Relaxed point defects in WSSe (Cm)

Each is one defect in a periodic cell, named by the atoms that it adds and removes. Nearby atoms may have rearranged, and its site needn't be the most stable one. Unless it was free, the lattice is the bulk crystal's, which may come from another functional.

Se in place of one W atom (S18Se19W17, charge -2), loosely relaxed in r2SCAN+rVV10:
54
Lattice="0 9.7106 0 7.1351 4.8553 -5.5856 -5.2122 4.8553 -11.0757" pbc="T T T"
W 1.593 11.317 -13.911
W 1.592 14.55 -13.914
W 1.589 17.791 -13.909
Se -0.209 9.7 -13.154
Se -0.226 12.926 -13.221
Se -0.218 16.178 -13.203
S 3.023 12.926 -12.851
S 2.985 9.696 -12.792
S 2.998 16.18 -12.838
W 1.298 12.875 -11.214
W 1.288 16.149 -11.196
W 1.28 9.698 -11.099
S -0.372 14.493 -10.531
S -0.319 8.07 -10.35
S -0.305 11.315 -10.333
Se 2.972 14.501 -10.172
Se -3.62 6.457 -9.967
Se 2.855 8.065 -9.985
Se -3.622 9.702 -9.977
Se 2.861 11.313 -9.979
Se -3.621 12.94 -9.964
Se 0.999 5.363 -8.677
W 0.945 8.149 -8.261
W 0.964 11.277 -8.293
Se 5.646 8.085 -7.635
Se -0.875 9.734 -7.563
Se 5.641 11.319 -7.636
Se 5.628 14.558 -7.624
Se -0.895 6.533 -7.485
Se -0.871 12.879 -7.541
S 2.38 9.711 -7.181
S 2.372 12.861 -7.172
S 2.381 6.579 -7.099
W 7.129 11.32 -5.591
W 7.129 14.549 -5.588
W 0.638 9.696 -5.522
W 0.64 12.907 -5.504
W 0.629 6.508 -5.435
S 5.518 6.457 -4.853
S 5.52 9.696 -4.862
S 5.514 12.936 -4.854
S -0.957 4.825 -4.793
S -1.004 8.113 -4.763
S -0.973 11.309 -4.776
Se 2.227 4.833 -4.429
Se 2.247 8.116 -4.379
Se 2.232 11.313 -4.406
W 0.317 4.839 -2.767
W 0.307 8.099 -2.759
W 0.313 11.302 -2.749
S 1.714 3.222 -1.671
S 1.708 6.469 -1.673
S 1.717 9.698 -1.659
W -0.002 3.215 -0.004

Se in place of one W atom (S18Se19W17, charge -4), loosely relaxed in r2SCAN+rVV10:
54
Lattice="0 9.7106 0 7.1351 4.8553 -5.5856 -5.2122 4.8553 -11.0757" pbc="T T T"
W 1.907 12.901 -16.503
Se 1.846 10.346 -16.33
W 1.64 11.386 -14.05
W 1.603 14.57 -13.841
W 1.613 17.705 -13.834
Se -0.131 9.732 -13.174
Se -0.174 12.92 -13.091
Se -0.227 16.155 -13.134
S 2.969 9.736 -12.82
S 3.044 16.146 -12.755
S 2.978 12.921 -12.739
W 1.311 9.697 -11.066
W 1.299 16.158 -11.105
W 1.29 12.965 -11.004
S -0.304 8.082 -10.386
S -0.314 11.307 -10.362
S -0.354 14.576 -10.365
Se 2.911 8.072 -9.989
Se 2.899 11.314 -9.973
Se 2.926 14.581 -9.973
Se -3.616 9.75 -9.933
Se -3.623 12.911 -9.925
Se -3.247 6.718 -9.802
W 0.967 8.058 -8.36
W 0.962 11.314 -8.35
W 0.969 14.551 -8.37
Se -0.852 9.683 -7.653
Se 5.662 14.538 -7.73
Se -0.839 6.447 -7.625
Se 5.688 8.014 -7.599
Se 5.631 11.298 -7.639
Se -0.855 12.936 -7.641
S 2.354 9.682 -7.255
S 2.363 12.939 -7.252
S 2.366 6.448 -7.246
W 0.648 6.451 -5.581
W 0.621 9.69 -5.601
W 7.122 11.303 -5.602
W 0.637 12.93 -5.6
S -0.994 8.054 -4.873
S -0.993 11.32 -4.895
S -0.967 4.835 -4.821
S 5.134 6.734 -4.759
S 5.519 9.718 -4.799
S 5.538 12.881 -4.784
Se 2.212 8.082 -4.481
Se 2.245 11.312 -4.517
Se 2.223 4.824 -4.433
W 0.296 8.038 -2.851
W 0.314 11.257 -2.91
W 0.3 4.836 -2.782
S 1.697 9.686 -1.808
S 1.643 3.155 -1.666
S 1.691 6.457 -1.684

Se in place of one W atom (S18Se19W17, charge -5, atomic moments summing to 0.8 μB), loosely relaxed in r2SCAN+rVV10:
54
Lattice="0 9.7106 0 7.1351 4.8553 -5.5856 -5.2122 4.8553 -11.0757" pbc="T T T"
W 1.898 12.913 -16.48
Se 1.834 10.372 -16.361
W 1.637 11.391 -14.062
W 1.601 14.566 -13.857
W 1.612 17.697 -13.822
Se -0.126 9.736 -13.168
Se -0.178 12.917 -13.088
Se -0.226 16.147 -13.124
S 2.958 9.742 -12.818
S 3.041 16.133 -12.751
S 2.972 12.917 -12.742
W 1.308 9.692 -11.052
W 1.301 16.137 -11.095
W 1.288 12.963 -10.999
S -0.304 8.071 -10.39
S -0.316 11.305 -10.363
S -0.36 14.568 -10.359
Se 2.92 8.06 -9.991
Se 2.905 11.312 -9.974
Se 2.931 14.569 -9.97
Se -3.601 9.749 -9.93
Se -3.628 12.91 -9.909
Se -3.241 6.702 -9.791
W 0.973 8.05 -8.372
W 0.965 11.312 -8.357
W 0.97 14.547 -8.372
Se -0.845 9.681 -7.653
Se 5.665 14.552 -7.736
Se -0.834 6.445 -7.622
Se 5.702 8.015 -7.595
Se 5.639 11.309 -7.636
Se -0.85 12.932 -7.638
S 2.352 9.679 -7.257
S 2.36 12.937 -7.251
S 2.368 6.444 -7.247
W 0.653 6.457 -5.579
W 0.623 9.703 -5.591
W 7.123 11.296 -5.585
W 0.637 12.915 -5.592
S -0.991 8.059 -4.875
S -1.026 11.321 -4.921
S -0.965 4.838 -4.823
S 5.496 9.726 -4.801
S 5.541 12.88 -4.768
S 5.113 6.73 -4.744
Se 2.219 8.087 -4.477
Se 2.287 11.311 -4.536
Se 2.229 4.827 -4.432
W 0.328 11.269 -2.979
W 0.296 8.055 -2.856
W 0.302 4.845 -2.786
S 1.684 9.704 -1.804
S 1.625 3.155 -1.655
S 1.686 6.468 -1.682

W in place of one S atom (S17Se18W19, charge -2), relaxed in r2SCAN+rVV10:
54
Lattice="0 9.7106 0 7.1351 4.8553 -5.5856 -5.2122 4.8553 -11.0757" pbc="T T T"
W 1.894 12.936 -16.622
W 1.904 16.162 -16.635
W 1.48 17.572 -13.899
W 1.475 11.577 -13.823
W 1.494 14.555 -13.835
W 2.92 9.747 -13.55
Se -0.171 9.711 -13.198
Se -0.394 16.128 -13.052
Se -0.424 13.025 -13.036
S 2.945 16.11 -12.759
S 2.964 13.045 -12.732
W 1.356 9.713 -11.185
W 1.243 6.468 -11.091
W 1.237 12.977 -11.098
W -5.125 14.519 -11.065
S -0.301 8.148 -10.369
S -0.302 11.288 -10.37
S -0.359 14.581 -10.289
Se 2.902 8.103 -10.071
Se 2.89 11.337 -10.06
Se 2.845 14.577 -9.969
Se -3.503 6.46 -9.932
Se -3.675 9.693 -9.89
Se -3.523 12.912 -9.928
W 0.958 4.862 -8.291
W 0.981 8.099 -8.342
W 0.97 11.338 -8.335
Se -0.842 6.486 -7.583
Se 5.656 8.086 -7.623
Se -0.813 9.714 -7.598
Se 5.662 11.317 -7.638
Se -0.86 12.96 -7.583
Se 5.686 14.555 -7.606
S 2.382 9.72 -7.251
S 2.377 6.487 -7.231
S 2.377 12.946 -7.237
W 0.676 9.708 -5.552
W 0.663 12.943 -5.554
W 0.668 6.474 -5.546
S 5.543 6.427 -4.851
S 5.513 12.938 -4.89
S -0.947 4.852 -4.807
S -0.935 8.099 -4.791
S 5.476 9.7 -4.841
S -0.935 11.319 -4.793
Se 2.253 4.851 -4.427
Se 2.264 8.088 -4.424
Se 2.257 11.334 -4.426
W 0.337 1.612 -2.755
W 0.329 4.842 -2.77
W 0.344 8.083 -2.756
S 1.75 9.704 -1.689
S 1.707 3.239 -1.629
S 1.719 6.447 -1.645

W in place of one S atom (S17Se18W19, charge -4), loosely relaxed in r2SCAN+rVV10:
54
Lattice="0 9.7106 0 7.1351 4.8553 -5.5856 -5.2122 4.8553 -11.0757" pbc="T T T"
W 1.887 12.964 -16.61
W 1.883 16.16 -16.592
W 1.554 14.56 -14.011
W 1.615 11.346 -13.867
W 1.613 17.784 -13.885
Se -0.148 9.706 -13.087
Se -0.287 12.965 -13.129
Se -0.289 16.168 -13.13
S 3.021 9.705 -12.786
S 2.997 12.975 -12.815
S 2.981 16.152 -12.815
W 1.405 6.743 -11.01
W 1.368 9.704 -11.01
W 1.41 12.68 -11.019
W -0.013 14.557 -11.043
S -0.326 8.181 -10.317
S -0.312 11.246 -10.314
Se -3.617 6.459 -9.964
Se -3.593 9.701 -9.971
Se -3.602 12.979 -9.965
Se 2.852 14.568 -10.035
Se 3.083 8.178 -9.837
Se 3.081 11.244 -9.828
W 0.904 14.565 -8.421
W 1.004 8.105 -8.35
W 1.004 11.307 -8.332
Se -0.848 6.473 -7.681
Se -0.843 12.947 -7.687
Se 5.628 8.088 -7.609
Se -0.81 9.707 -7.579
Se 5.629 11.321 -7.6
Se 5.605 14.564 -7.632
S 2.334 6.438 -7.242
S 2.356 9.704 -7.159
S 2.328 12.985 -7.245
W 7.118 4.863 -5.589
W 0.617 6.475 -5.56
W 0.618 12.935 -5.558
W 0.625 9.707 -5.498
S -1 4.856 -4.855
S 5.419 9.707 -4.888
S 5.506 6.466 -4.803
S -1.001 8.086 -4.813
S -1.013 11.332 -4.828
S 5.498 12.972 -4.807
Se 2.201 4.855 -4.446
Se 2.215 8.075 -4.416
Se 2.223 11.338 -4.426
W 0.273 4.847 -2.818
W 0.278 8.088 -2.782
W 0.278 11.321 -2.809
S 1.653 3.239 -1.678
S 1.646 6.459 -1.662
S 1.689 9.708 -1.692

W in place of one S atom (S17Se18W19, charge +1, atomic moments summing to 0.9 μB), relaxed in r2SCAN+rVV10:
54
Lattice="0 9.7106 0 7.1351 4.8553 -5.5856 -5.2122 4.8553 -11.0757" pbc="T T T"
W 1.595 14.562 -13.886
W 1.578 8.128 -13.841
W 1.593 11.266 -13.826
Se -0.283 9.71 -13.172
Se -0.205 12.959 -13.139
Se -0.216 16.164 -13.136
S 2.983 12.948 -12.765
S 2.984 16.179 -12.771
W 3.285 9.687 -12.699
W 1.245 9.72 -11.161
W 1.276 12.972 -11.095
W -5.183 14.561 -11.079
W 1.276 16.158 -11.1
W -5.18 8.079 -11.046
W -5.178 11.331 -11.044
S -0.336 8.064 -10.372
S -0.348 11.361 -10.366
S -0.336 14.571 -10.331
Se 2.896 8.104 -10.062
Se 2.895 11.334 -10.055
Se 2.886 14.572 -9.974
Se -3.594 6.429 -9.897
Se -3.592 9.708 -9.934
Se -3.594 12.991 -9.892
W 0.964 8.1 -8.354
W 0.956 11.322 -8.351
W 0.973 4.859 -8.322
Se -0.836 6.467 -7.575
Se 5.692 8.09 -7.616
Se -0.831 9.709 -7.6
Se 5.692 11.33 -7.614
Se -0.832 12.965 -7.569
Se 5.679 14.565 -7.639
S 2.369 9.716 -7.258
S 2.369 6.49 -7.242
S 2.367 12.937 -7.245
W 0.672 9.711 -5.556
W 0.676 6.475 -5.542
W 0.677 12.945 -5.539
S -0.93 4.857 -4.79
S 5.555 6.462 -4.834
S -0.934 8.096 -4.794
S 5.552 9.706 -4.841
S -0.934 11.328 -4.794
S 5.547 12.952 -4.842
Se 2.27 4.86 -4.434
Se 2.269 8.1 -4.436
Se 2.27 11.328 -4.436
W 0.36 4.854 -2.759
W 0.355 8.094 -2.767
W 0.356 11.322 -2.767
S 1.749 3.228 -1.654
S 1.749 6.481 -1.653
S 1.755 9.708 -1.67

W in place of one S atom (S17Se18W19, charge -1, atomic moments summing to 2.6 μB), relaxed in r2SCAN+rVV10:
54
Lattice="0 9.7106 0 7.1351 4.8553 -5.5856 -5.2122 4.8553 -11.0757" pbc="T T T"
W 1.586 8.09 -13.869
W 1.602 11.296 -13.858
W 1.587 14.556 -13.89
Se -0.215 9.705 -13.17
Se -0.228 16.161 -13.153
Se -0.217 12.946 -13.148
W 3.442 9.665 -12.829
S 2.985 12.934 -12.769
S 2.984 16.184 -12.776
W 1.302 9.72 -11.164
W -5.208 8.086 -11.071
W -5.209 11.321 -11.07
W 1.27 12.957 -11.094
W 1.269 16.165 -11.105
S -0.329 8.098 -10.395
S -0.34 11.327 -10.383
S -0.353 14.566 -10.364
Se 2.865 8.112 -10.041
Se -3.615 9.707 -9.955
Se 2.864 11.319 -10.02
Se 2.863 14.57 -9.975
Se -3.616 6.442 -9.913
Se -3.615 12.972 -9.917
W 0.931 4.862 -8.335
W 0.92 8.097 -8.344
W 0.905 11.331 -8.336
Se -0.889 6.461 -7.593
Se 5.649 8.09 -7.626
Se -0.882 9.709 -7.607
Se 5.648 11.33 -7.625
Se -0.9 12.992 -7.575
Se 5.643 14.566 -7.634
S 2.319 9.72 -7.258
S 2.325 6.488 -7.247
S 2.318 12.945 -7.245
W 0.626 6.476 -5.552
W 0.621 9.711 -5.561
W 0.623 3.242 -5.549
S -0.983 4.862 -4.802
S 5.534 6.467 -4.836
S -0.983 8.095 -4.801
S 5.526 9.704 -4.842
S -0.983 11.331 -4.801
S 5.526 12.944 -4.848
Se 2.223 11.331 -4.451
Se 2.225 4.862 -4.448
Se 2.225 8.101 -4.449
W 0.314 4.854 -2.777
W 0.313 8.092 -2.78
W 0.313 11.326 -2.78
S 1.715 3.232 -1.678
S 1.714 6.476 -1.678
S 1.716 9.71 -1.687
W 0.007 9.704 -0.007

W in place of one S atom (S17Se18W19, charge -3, atomic moments summing to 0.8 μB), loosely relaxed in r2SCAN+rVV10:
54
Lattice="0 9.7106 0 7.1351 4.8553 -5.5856 -5.2122 4.8553 -11.0757" pbc="T T T"
W 1.484 17.54 -13.867
W 1.473 11.608 -13.838
W 1.493 14.561 -13.789
W 2.907 9.74 -13.522
Se -0.141 9.717 -13.205
Se -0.43 13.025 -13.029
Se -0.411 16.124 -13.042
S 2.978 13.04 -12.725
S 2.972 16.101 -12.736
W 1.376 9.724 -11.181
W 1.245 6.467 -11.102
W 1.244 12.969 -11.101
W -5.132 14.531 -11.098
S -0.287 8.151 -10.368
S -0.295 11.288 -10.372
S -0.353 14.579 -10.29
Se 2.901 8.104 -10.059
Se 2.902 11.337 -10.055
Se 2.837 14.576 -9.959
Se -3.529 6.452 -9.929
Se -3.693 9.693 -9.889
Se -3.542 12.931 -9.916
W 0.948 4.855 -8.279
W 0.981 8.097 -8.326
W 0.972 11.344 -8.332
Se -0.859 6.48 -7.584
Se 5.647 8.098 -7.635
Se -0.819 9.717 -7.605
Se 5.656 11.315 -7.635
Se -0.867 12.955 -7.584
Se 5.678 14.554 -7.626
S 2.386 9.72 -7.256
S 2.378 6.478 -7.232
S 2.378 12.947 -7.233
W 0.663 6.472 -5.559
W 7.115 8.063 -5.583
W 0.673 9.708 -5.57
W 7.119 11.323 -5.572
W 0.659 12.938 -5.559
S 5.542 6.431 -4.863
S 5.525 12.944 -4.873
S -0.95 4.852 -4.81
S -0.933 8.098 -4.793
S 5.503 9.696 -4.829
S -0.935 11.317 -4.794
Se 2.248 4.853 -4.434
Se 2.257 8.086 -4.43
Se 2.25 11.331 -4.43
W 0.336 1.619 -2.75
W 0.328 4.848 -2.77
W 0.342 8.076 -2.754
S 1.752 9.7 -1.708
S 1.721 3.244 -1.645
S 1.724 6.447 -1.644

W in place of one Se atom (S18Se17W19, charge -2, atomic moments summing to 1.6 μB), loosely relaxed in r2SCAN+rVV10:
54
Lattice="0 9.7106 0 7.1351 4.8553 -5.5856 -5.2122 4.8553 -11.0757" pbc="T T T"
W 1.885 16.157 -16.6
W 1.972 19.19 -16.442
W 1.559 11.282 -13.906
W 1.554 14.5 -13.884
W 1.607 17.696 -13.843
Se -0.214 9.645 -13.152
Se -0.251 12.889 -13.153
Se -0.234 16.124 -13.124
S 2.978 9.681 -12.803
S 2.962 12.888 -12.801
S 2.987 16.081 -12.761
W 1.281 9.679 -11.116
W 1.264 12.916 -11.113
W 1.275 16.139 -11.097
S -0.331 8.068 -10.372
S -0.332 11.295 -10.373
S -0.348 14.542 -10.366
Se -3.67 6.471 -9.975
Se 2.874 8.067 -10.003
Se -3.672 9.641 -9.97
Se 2.875 11.312 -10.012
Se 2.874 14.54 -9.983
Se -3.506 12.753 -9.853
W 0.952 8.073 -8.351
W 0.961 11.334 -8.36
W 0.941 4.86 -8.348
Se 5.53 8.087 -7.683
Se -0.871 6.488 -7.616
Se -0.843 9.71 -7.64
Se 5.582 11.432 -7.596
Se -0.854 12.954 -7.642
S 2.347 9.701 -7.262
S 2.368 12.978 -7.282
W 5.885 5.458 -7.225
S 2.339 6.47 -7.223
W 0.607 6.515 -5.562
W 7.032 8.106 -5.593
W 0.634 9.756 -5.586
W 0.651 12.967 -5.623
S 5.47 6.381 -4.906
S -0.99 11.369 -4.917
S -0.984 4.88 -4.839
S -1.018 8.175 -4.794
S 5.449 9.699 -4.818
S 5.471 12.848 -4.743
Se 2.347 11.352 -4.587
Se 2.176 4.903 -4.422
Se 2.17 8.133 -4.396
W 0.386 11.448 -3.005
W 0.248 4.884 -2.775
W 0.2 8.216 -2.747
S 1.65 3.294 -1.675
S 1.615 6.539 -1.691
S 1.629 9.79 -1.658

W in place of one Se atom (S18Se17W19, charge -4), loosely relaxed in r2SCAN+rVV10:
54
Lattice="0 9.7106 0 7.1351 4.8553 -5.5856 -5.2122 4.8553 -11.0757" pbc="T T T"
W 1.612 11.331 -13.903
W 1.629 14.559 -13.923
W 1.619 17.806 -13.904
Se -0.214 12.951 -13.198
Se -0.191 16.184 -13.18
Se -0.175 9.71 -13.129
S 3.028 9.715 -12.798
S 3.051 12.958 -12.809
S 3.052 16.176 -12.827
W 1.335 12.925 -11.168
W 1.385 16.163 -11.151
W 1.335 9.719 -11.095
S -0.251 8.076 -10.35
S -0.229 14.569 -10.367
S -0.275 11.323 -10.331
W 3.122 14.493 -10.154
Se -3.604 6.479 -9.965
Se 2.936 8.062 -9.969
Se -3.607 9.71 -10.003
Se 2.927 11.378 -9.953
Se -3.609 12.965 -9.98
W 1.448 14.573 -8.658
W 1.012 8.078 -8.302
W 1.006 11.329 -8.292
Se 5.572 14.568 -7.652
Se -0.806 6.443 -7.559
Se 5.608 8.092 -7.619
Se -0.807 9.697 -7.626
Se 5.615 11.334 -7.615
Se -0.791 12.992 -7.567
S 2.378 9.707 -7.191
S 2.359 6.47 -7.127
S 2.357 12.956 -7.126
W 7.125 4.882 -5.578
W 7.121 8.069 -5.58
W 7.119 11.343 -5.581
W 0.62 9.702 -5.524
W 0.565 3.184 -5.441
W 0.569 6.54 -5.443
S -1.012 4.863 -4.792
S 5.5 6.475 -4.825
S -1.073 8.175 -4.772
S 5.522 9.708 -4.839
S -1.069 11.256 -4.795
S 5.52 12.968 -4.831
Se 2.178 4.863 -4.428
Se 2.223 8.117 -4.388
Se 2.223 11.313 -4.4
W 0.275 4.851 -2.778
W 0.272 8.111 -2.786
W 0.269 11.305 -2.794
S 1.676 3.225 -1.692
S 1.675 6.48 -1.686
S 1.682 9.717 -1.684

W in place of one Se atom (S18Se17W19, charge +1, atomic moments summing to 0.9 μB), relaxed in r2SCAN+rVV10:
54
Lattice="0 9.7106 0 7.1351 4.8553 -5.5856 -5.2122 4.8553 -11.0757" pbc="T T T"
W 1.632 11.331 -13.87
W 1.611 14.565 -13.917
W 1.631 17.798 -13.874
Se -0.191 12.952 -13.178
Se -0.178 16.183 -13.164
Se -0.154 9.71 -13.12
S 3.047 9.71 -12.783
S 3.019 12.995 -12.783
S 3.017 16.14 -12.785
W 1.346 9.708 -11.084
W 1.295 13.024 -11.095
W 1.317 16.088 -11.071
S -0.259 8.097 -10.354
S -0.403 14.572 -10.379
S -0.268 11.317 -10.349
Se -3.607 6.476 -9.968
Se -3.602 9.712 -9.984
Se 2.934 11.397 -9.96
Se -3.606 12.949 -9.97
Se 2.931 8.024 -9.949
W 2.988 14.517 -9.921
W 0.944 14.58 -8.373
W 0.988 8.098 -8.314
W 0.991 11.32 -8.319
Se 5.639 14.567 -7.661
Se -0.856 6.506 -7.614
Se 5.649 8.092 -7.634
Se -0.82 9.714 -7.606
Se 5.649 11.333 -7.634
Se -0.838 12.918 -7.622
S 2.371 6.463 -7.239
S 2.386 9.714 -7.212
S 2.365 12.971 -7.242
W 0.636 3.238 -5.558
W 0.632 6.472 -5.559
W 0.659 9.715 -5.552
S 5.529 9.71 -4.859
S -0.974 4.853 -4.815
S 5.543 6.473 -4.819
S -0.969 8.115 -4.807
S -0.976 11.31 -4.809
S 5.544 12.947 -4.82
Se 2.228 4.862 -4.44
Se 2.237 8.088 -4.438
Se 2.238 11.343 -4.433
W 0.312 4.856 -2.784
W 0.318 8.091 -2.782
W 0.317 11.328 -2.784
S 1.717 3.24 -1.689
S 1.718 6.473 -1.689
S 1.713 9.712 -1.684
W 0.009 3.235 -0.006
W 0.009 6.472 -0.007
W 0.004 9.709 -0.003

W in place of one Se atom (S18Se17W19, charge -3, atomic moments summing to 0.8 μB), loosely relaxed in r2SCAN+rVV10:
54
Lattice="0 9.7106 0 7.1351 4.8553 -5.5856 -5.2122 4.8553 -11.0757" pbc="T T T"
W 1.888 16.164 -16.6
W 1.979 19.186 -16.452
W 1.56 11.29 -13.908
W 1.55 14.502 -13.883
W 1.607 17.701 -13.834
Se -0.215 9.652 -13.154
Se -0.261 12.893 -13.154
Se -0.239 16.126 -13.124
S 2.979 9.689 -12.804
S 2.961 12.89 -12.799
S 2.986 16.081 -12.759
W 1.279 9.684 -11.118
W 1.259 12.917 -11.113
W 1.271 16.141 -11.097
S -0.334 8.072 -10.375
S -0.336 11.295 -10.373
S -0.355 14.544 -10.372
Se -3.67 6.469 -9.976
Se 2.875 8.067 -10.003
Se -3.674 9.644 -9.969
Se 2.876 11.314 -10.012
Se 2.873 14.542 -9.984
Se -3.501 12.749 -9.843
W 0.938 4.864 -8.354
W 0.95 8.065 -8.355
W 0.959 11.332 -8.363
Se 5.499 8.086 -7.662
Se -0.879 6.487 -7.616
Se -0.846 9.707 -7.639
Se 5.581 11.424 -7.601
Se -0.855 12.954 -7.639
S 2.341 9.696 -7.266
S 2.364 12.98 -7.288
W 5.941 5.487 -7.22
S 2.341 6.465 -7.225
W 0.605 6.504 -5.567
W 7.019 8.105 -5.577
W 0.633 9.761 -5.586
W 0.653 12.965 -5.621
S 5.444 6.39 -4.911
S -0.987 11.369 -4.913
S -0.984 4.873 -4.83
S -1.019 8.171 -4.793
S 5.449 9.714 -4.815
S 5.48 12.854 -4.74
Se 2.37 11.347 -4.605
Se 2.179 4.899 -4.42
Se 2.167 8.133 -4.402
W 0.408 11.427 -3.016
W 0.253 4.871 -2.773
W 0.184 8.223 -2.743
S 1.643 3.282 -1.664
S 1.614 6.535 -1.692
S 1.665 9.773 -1.663

One Se vacancy (S40Se39W40, charge -2), relaxed in r2SCAN+rVV10:
119
Lattice="-12.9883 0 0.0637 -5.2122 8.0922 -11.0757 -5.2122 -8.0922 -11.0757" pbc="T T T"
S -18.697 -0.004 -21.416
W -17.287 0.119 -19.519
W -10.755 -1.613 -19.361
W -10.753 1.631 -19.365
Se -19.058 -1.565 -18.646
Se -12.562 0.008 -18.639
Se -19.083 1.626 -18.618
S -15.9 -1.523 -18.376
S -9.355 0.008 -18.265
S -15.851 1.627 -18.328
W -11.065 -3.244 -16.573
W -17.565 -1.591 -16.598
W -11.067 0.005 -16.587
W -17.562 1.634 -16.59
W -11.068 3.252 -16.579
S -19.172 -3.207 -15.832
S -12.67 -1.618 -15.827
S -19.164 0.015 -15.834
S -12.675 1.623 -15.835
S -19.177 3.245 -15.821
Se -15.967 -3.207 -15.477
Se -9.472 -1.618 -15.465
Se -15.967 0.014 -15.48
Se -9.475 1.627 -15.467
Se -15.972 3.247 -15.463
Se -9.477 -4.87 -15.436
Se -9.483 4.877 -15.444
W -11.401 -4.865 -13.782
W -17.886 -3.218 -13.803
W -11.384 -1.619 -13.799
W -17.883 0.016 -13.802
W -11.39 1.621 -13.808
W -17.89 3.249 -13.795
W -11.419 4.866 -13.802
Se -6.705 -4.836 -13.12
Se -13.187 -3.237 -13.07
Se -6.699 -1.601 -13.128
Se -13.19 -0.001 -13.075
Se -6.703 1.629 -13.125
Se -13.205 3.23 -13.085
Se -6.71 4.868 -13.116
Se -13.258 6.46 -13.101
Se -13.218 -6.466 -13.03
S -16.494 -4.836 -12.689
S -9.992 -3.253 -12.692
S -16.49 -1.603 -12.696
S -9.986 0.005 -12.702
S -16.491 1.632 -12.692
S -10.008 3.257 -12.704
S -16.498 4.867 -12.685
S -10.077 -6.524 -12.572
S -10.074 6.506 -12.606
W -5.217 -8.078 -11.062
W -5.22 -4.841 -11.069
W -5.216 -1.604 -11.075
W -5.218 1.63 -11.073
W -5.223 4.866 -11.066
W -11.708 -3.247 -11.016
W -11.7 0.009 -11.026
W -11.725 3.259 -11.032
W -11.871 6.482 -11.001
W -11.809 -6.495 -10.865
S -6.832 -6.463 -10.313
S -13.373 -4.827 -10.294
S -6.829 -3.222 -10.318
S -13.314 -1.61 -10.287
S -6.828 0.012 -10.319
S -13.321 1.624 -10.289
S -6.832 3.246 -10.314
S -13.396 4.824 -10.301
S -6.833 6.489 -10.311
Se -16.613 -6.458 -9.885
Se -10.12 -4.93 -9.87
Se -16.616 -3.223 -9.885
Se -10.115 -1.625 -9.906
Se -16.616 0.011 -9.885
Se -10.118 1.653 -9.911
Se -16.618 3.246 -9.884
Se -10.15 4.974 -9.932
Se -16.615 6.48 -9.883
W -12.074 -4.826 -8.271
W -5.544 -3.222 -8.287
W -12.04 -1.602 -8.255
W -5.545 0.01 -8.287
W -12.042 1.639 -8.259
W -5.545 3.243 -8.284
W -12.072 4.864 -8.312
Se -7.344 -4.845 -7.552
Se -7.35 -1.607 -7.552
Se -13.862 -3.204 -7.521
Se -13.844 0.02 -7.529
Se -7.348 1.626 -7.547
Se -13.858 3.253 -7.53
Se -7.348 4.861 -7.546
S -4.144 -4.839 -7.183
S -10.651 -3.227 -7.162
S -4.15 -1.605 -7.176
S -10.642 0.021 -7.159
S -4.148 1.622 -7.176
S -10.652 3.278 -7.181
S -4.144 4.857 -7.181
W -12.359 -3.218 -5.484
W -5.866 -1.606 -5.499
W -12.355 0.02 -5.482
W -5.861 1.621 -5.493
W -12.355 3.258 -5.491
S -7.478 -3.231 -4.76
S -13.97 -1.598 -4.73
S -7.482 0.009 -4.746
S -13.966 1.638 -4.734
S -7.47 3.235 -4.736
Se -10.765 -1.601 -4.366
Se -10.76 1.64 -4.37
Se -4.289 0.002 -4.345
W -12.683 -1.602 -2.706
W -6.223 -0.016 -2.698
W -12.679 1.635 -2.71
Se -1.498 0.017 -2.033
S -11.283 0.015 -1.606
